Relaxed structures from a DFT study of CH3C(C)CHC(C)CH3 adsorbed on Ru(0001)

They can include metastable forms and reference structures, such as a clean host or a free molecule. Learned potentials proposed many of the starting structures, and made any amorphous part.

A slab (C7H7Ru64), relaxed in rev-vdW-DF2 with the first 32 atoms held:
78
Lattice="10.8425 0 0 -5.4212 9.3898 0 0 0 22.5" pbc="T T F"
Ru 0 1.565 6
Ru 2.711 1.565 6
Ru 5.421 1.565 6
Ru 8.132 1.565 6
Ru -1.355 3.912 6
Ru 1.355 3.912 6
Ru 4.066 3.912 6
Ru 6.777 3.912 6
Ru -2.711 6.26 6
Ru 0 6.26 6
Ru 2.711 6.26 6
Ru 5.421 6.26 6
Ru -4.066 8.607 6
Ru -1.355 8.607 6
Ru 1.355 8.607 6
Ru 4.066 8.607 6
Ru 1.355 0.783 8.138
Ru 4.066 0.783 8.138
Ru 6.777 0.783 8.138
Ru 9.487 0.783 8.138
Ru 0 3.13 8.138
Ru 2.711 3.13 8.138
Ru 5.421 3.13 8.138
Ru 8.132 3.13 8.138
Ru -1.355 5.477 8.138
Ru 1.355 5.477 8.138
Ru 4.066 5.477 8.138
Ru 6.777 5.477 8.138
Ru -2.711 7.825 8.138
Ru 0 7.825 8.138
Ru 2.711 7.825 8.138
Ru 5.421 7.825 8.138
Ru 4.083 3.916 10.249
Ru 2.732 6.261 10.247
Ru 0.004 1.561 10.269
Ru 2.717 1.564 10.281
Ru 5.421 1.57 10.273
Ru 8.135 1.56 10.266
Ru -1.348 3.908 10.269
Ru 1.349 3.903 10.273
Ru 6.774 3.912 10.267
Ru -2.693 6.259 10.273
Ru 0.007 6.258 10.281
Ru 5.433 6.265 10.26
Ru -4.052 8.61 10.272
Ru -1.356 8.601 10.274
Ru 1.373 8.592 10.273
Ru 4.065 8.598 10.265
Ru 4.069 0.739 12.326
Ru 1.344 0.764 12.326
Ru 6.776 0.778 12.33
Ru 9.474 0.765 12.333
Ru -0.049 3.094 12.335
Ru 8.113 3.128 12.331
Ru -1.375 5.468 12.327
Ru 6.805 5.502 12.326
Ru -2.712 7.819 12.329
Ru -0.03 7.847 12.327
Ru 5.454 7.838 12.326
Ru 2.644 3.076 12.396
Ru 5.476 3.091 12.415
Ru 1.28 5.441 12.398
Ru 4.109 5.5 12.443
Ru 2.712 7.889 12.42
C 4.131 3.897 13.642
C 2.737 6.319 13.644
C 3.125 3.44 14.553
C 1.835 5.68 14.553
C 1.971 4.267 14.775
H 4.065 1.551 15.021
H 0.675 7.444 15.019
C 3.319 2.239 15.448
H 1.17 3.806 15.369
C 0.891 6.451 15.445
H 2.376 1.689 15.588
H -0.06 5.914 15.58
H 3.683 2.561 16.439
H 1.348 6.602 16.439

A slab (C7H7Ru64), relaxed in rev-vdW-DF2 with the first 32 atoms held:
78
Lattice="10.8425 0 0 -5.4212 9.3898 0 0 0 22.5" pbc="T T F"
Ru 0 1.565 6
Ru 2.711 1.565 6
Ru 5.421 1.565 6
Ru 8.132 1.565 6
Ru -1.355 3.912 6
Ru 1.355 3.912 6
Ru 4.066 3.912 6
Ru 6.777 3.912 6
Ru -2.711 6.26 6
Ru 0 6.26 6
Ru 2.711 6.26 6
Ru 5.421 6.26 6
Ru -4.066 8.607 6
Ru -1.355 8.607 6
Ru 1.355 8.607 6
Ru 4.066 8.607 6
Ru 1.355 0.783 8.138
Ru 4.066 0.783 8.138
Ru 6.777 0.783 8.138
Ru 9.487 0.783 8.138
Ru 0 3.13 8.138
Ru 2.711 3.13 8.138
Ru 5.421 3.13 8.138
Ru 8.132 3.13 8.138
Ru -1.355 5.477 8.138
Ru 1.355 5.477 8.138
Ru 4.066 5.477 8.138
Ru 6.777 5.477 8.138
Ru -2.711 7.825 8.138
Ru 0 7.825 8.138
Ru 2.711 7.825 8.138
Ru 5.421 7.825 8.138
Ru -2.701 6.241 10.247
Ru 0.006 6.244 10.249
Ru 0.01 1.55 10.273
Ru 2.718 1.561 10.269
Ru 5.427 1.564 10.269
Ru 8.136 1.551 10.272
Ru -1.354 3.9 10.26
Ru 1.354 3.915 10.267
Ru 4.072 3.912 10.266
Ru 6.784 3.917 10.265
Ru 2.706 6.258 10.273
Ru 5.443 6.252 10.273
Ru -4.061 8.602 10.281
Ru -1.35 8.617 10.274
Ru 1.359 8.602 10.281
Ru 4.071 8.611 10.274
Ru 1.353 0.804 12.327
Ru 4.073 0.843 12.335
Ru 6.787 0.801 12.326
Ru 9.492 0.787 12.329
Ru -0.007 3.093 12.326
Ru 2.703 3.147 12.331
Ru 5.43 3.15 12.333
Ru 8.137 3.095 12.326
Ru 4.069 5.48 12.33
Ru 2.75 7.843 12.326
Ru 5.387 7.839 12.327
Ru -1.353 5.429 12.443
Ru 1.417 5.449 12.415
Ru 6.722 5.444 12.419
Ru -2.717 7.908 12.399
Ru 0.013 7.909 12.397
C -2.749 6.207 13.643
C 0.046 6.211 13.641
C -2.647 7.304 14.557
C -0.062 7.307 14.556
C -1.355 7.891 14.782
H 2.045 7.435 15.027
H 6.087 7.429 15.021
C -3.787 7.733 15.449
H -1.356 8.811 15.382
C 1.075 7.736 15.453
H -3.794 8.825 15.59
H 1.079 8.827 15.597
H -3.691 7.256 16.44
H 0.977 7.256 16.442

A slab (C7H7Ru64), relaxed in rev-vdW-DF2 with the first 32 atoms held:
78
Lattice="10.8425 0 0 -5.4212 9.3898 0 0 0 22.5" pbc="T T F"
Ru 0 1.565 6
Ru 2.711 1.565 6
Ru 5.421 1.565 6
Ru 8.132 1.565 6
Ru -1.355 3.912 6
Ru 1.355 3.912 6
Ru 4.066 3.912 6
Ru 6.777 3.912 6
Ru -2.711 6.26 6
Ru 0 6.26 6
Ru 2.711 6.26 6
Ru 5.421 6.26 6
Ru -4.066 8.607 6
Ru -1.355 8.607 6
Ru 1.355 8.607 6
Ru 4.066 8.607 6
Ru 1.355 0.783 8.138
Ru 4.066 0.783 8.138
Ru 6.777 0.783 8.138
Ru 9.487 0.783 8.138
Ru 0 3.13 8.138
Ru 2.711 3.13 8.138
Ru 5.421 3.13 8.138
Ru 8.132 3.13 8.138
Ru -1.355 5.477 8.138
Ru 1.355 5.477 8.138
Ru 4.066 5.477 8.138
Ru 6.777 5.477 8.138
Ru -2.711 7.825 8.138
Ru 0 7.825 8.138
Ru 2.711 7.825 8.138
Ru 5.421 7.825 8.138
Ru 5.432 1.576 10.234
Ru 6.772 3.898 10.234
Ru -2.709 6.242 10.241
Ru -1.339 8.615 10.241
Ru 2.719 1.55 10.283
Ru -0.012 1.563 10.255
Ru 8.142 1.559 10.283
Ru -1.349 3.909 10.274
Ru 1.36 3.906 10.265
Ru 4.08 3.905 10.283
Ru 0.001 6.259 10.269
Ru 2.719 6.259 10.265
Ru 5.439 6.26 10.283
Ru -4.056 8.601 10.259
Ru 1.361 8.603 10.274
Ru 4.062 8.619 10.255
Ru 6.754 0.78 12.325
Ru 9.444 0.807 12.333
Ru -0.011 3.145 12.322
Ru 5.419 3.131 12.325
Ru 2.715 3.175 12.333
Ru 8.123 3.15 12.325
Ru -1.326 5.47 12.329
Ru 1.358 5.476 12.327
Ru 4.029 5.451 12.333
Ru 0.021 7.803 12.329
Ru 2.692 7.827 12.322
Ru 1.33 0.826 12.407
Ru 4.071 0.755 12.411
Ru 6.803 5.487 12.411
Ru 5.371 7.824 12.406
Ru -2.684 7.81 12.507
C 2.784 0.006 13.739
C 6.809 6.977 13.739
C 1.743 0.485 14.589
C 5.873 7.64 14.588
C -4.858 9.066 14.767
H 2.687 2.37 15.063
H 4.718 5.878 15.069
H 10.586 0.15 15.322
C 1.909 1.704 15.466
H 0.968 2.27 15.543
C 4.903 6.887 15.468
H 3.941 7.416 15.545
H 2.213 1.398 16.482
H 5.321 6.78 16.485
